Relaxed surfaces of ThTi2O6 (C2/m)

Miller indices refer to the conventional cell with roughly a = 9.8 Å, b = 3.8 Å, c = 7.0 Å, beta = 118.8°. A slab's termination, or an adsorbate's site, needn't be the most stable one. Unless it was free, the lattice is the bulk crystal's, which may come from another functional.

A (20-1) slab (18 O, 3 Th and 6 Ti atoms), relaxed in r2SCAN+rVV10:
27
Lattice="3.8142 0 0 1.9071 6.3195 0 0 0 28.5867" pbc="T T F"
O 3.814 4.052 7.804
O 1.907 1.273 8.296
Ti 3.814 5.639 8.537
O 1.907 5.893 8.868
Th 3.814 2.21 9.255
O 1.907 3.237 10.279
O 3.814 5.109 10.365
Ti 1.907 5.043 10.774
O 3.814 0.787 11.206
O 1.907 5.018 12.582
Ti 3.814 0.739 13.043
O 3.814 2.583 13.304
O 1.907 0.754 13.555
Th 1.907 3.482 14.293
O 1.907 6.21 15.031
O 3.814 4.381 15.283
Ti 3.814 6.225 15.543
O 1.907 1.946 16.005
O 3.814 6.176 17.381
Ti 1.907 1.921 17.813
O 3.814 1.855 18.221
O 1.907 3.727 18.308
Th 3.814 4.754 19.331
O 1.907 1.071 19.719
Ti 3.814 1.325 20.05
O 1.907 5.691 20.291
O 3.814 2.912 20.782

A (110) slab (18 O, 3 Th and 6 Ti atoms), relaxed in r2SCAN+rVV10:
27
Lattice="5.2687 0 0 -2.0824 6.2639 0 0 0 24.9843" pbc="T T F"
O -1.83 5.796 7.731
O 2.802 2.961 8.143
Ti -1.161 4.374 8.566
O -0.052 2.581 8.903
O 0.628 4.977 8.921
Th 3.949 0.662 8.989
Ti 1.568 3.211 9.503
O 3.106 4.638 10.059
O 2.126 1.548 10.205
O 4.307 0.493 11.247
O 1.262 3.702 11.523
Ti 2.798 5.105 11.976
Th 2.508 1.405 12.492
O 3.732 3.369 12.51
O -0.799 5.704 12.474
Ti 0.134 3.968 13.009
O 1.671 5.371 13.461
O 0.708 2.316 13.737
O 2.889 1.261 14.779
O -0.174 4.435 14.925
Ti 1.365 5.862 15.481
Th 1.066 2.147 15.996
O 5.067 0.229 16.082
O 2.305 4.096 16.063
Ti -1.175 4.699 16.418
O 0.13 6.112 16.842
O -0.506 3.277 17.253

A (10-1) slab (18 O, 3 Th and 6 Ti atoms), relaxed in r2SCAN+rVV10:
27
Lattice="3.8142 0 0 0 8.8729 0 0 0 24.6552" pbc="T T F"
O 0 1.312 7.798
O 1.907 7.885 8.142
O 0 4.2 8.524
Ti 0 8.437 8.544
Th 1.907 5.518 9.09
Ti 0 2.424 9.214
O 0 6.706 9.491
O 1.907 2.718 9.677
O 0 0.478 10.081
O 1.907 4.982 11.242
O 0 2.785 11.367
Ti 1.907 3.01 11.724
O 1.907 7.551 12.094
Th 0 0 12.328
O 1.907 1.321 12.561
Ti 1.907 5.863 12.931
O 0 6.088 13.288
O 1.907 3.891 13.413
O 0 8.394 14.574
O 1.907 6.155 14.978
O 0 2.167 15.164
Ti 0 6.449 15.441
Th 1.907 3.355 15.565
Ti 0 0.436 16.111
O 0 4.673 16.132
O 1.907 0.988 16.513
O 0 7.561 16.857

A (010) slab (36 O, 6 Th and 12 Ti atoms), relaxed in r2SCAN+rVV10:
54
Lattice="7.0278 0 0 2.2502 8.5828 0 0 0 25.1554" pbc="T T F"
O 4.754 0.306 7.629
O 4.524 8.277 7.629
O 4.161 2.954 7.657
O 5.117 5.629 7.657
O 1.354 2.12 7.913
O 7.924 6.462 7.913
Th 0 0 8.003
Ti 3.251 1.488 7.98
Ti 6.027 7.095 7.98
Th 4.639 4.291 9.432
Ti 1.136 2.748 9.675
O 6.945 4.149 9.663
O 2.333 4.434 9.663
Ti 8.142 5.835 9.675
O 6.864 1.328 9.797
O 3.052 1.727 9.77
O 6.226 6.856 9.77
O 2.414 7.254 9.797
O 4.579 2.965 11.479
O 4.699 5.618 11.479
O 1.457 2.325 11.621
O 7.821 6.258 11.621
O 4.73 0.214 11.742
Ti 3.44 1.514 11.693
Ti 5.838 7.069 11.693
O 4.548 8.368 11.742
Th 0 0 11.774
O 6.937 4.077 13.414
Th 4.639 4.291 13.381
O 2.341 4.506 13.414
O 3.182 1.966 13.534
Ti 1.199 2.777 13.463
Ti 8.079 5.806 13.463
O 6.096 6.617 13.534
O 7.088 1.327 13.677
O 2.19 7.256 13.677
O 1.587 2.565 15.386
O 4.803 2.963 15.359
O 4.475 5.62 15.359
O 7.691 6.018 15.386
O 4.722 0.143 15.492
Ti 3.503 1.543 15.481
Ti 5.774 7.04 15.481
O 4.556 8.44 15.492
Th 0 0 15.723
O 3.285 2.171 17.242
Ti 1.388 2.804 17.175
Th 4.639 4.291 17.153
Ti 7.89 5.779 17.175
O 5.993 6.412 17.242
O 0.478 1.337 17.499
O 6.913 3.986 17.527
O 2.365 4.597 17.527
O 8.8 7.246 17.499
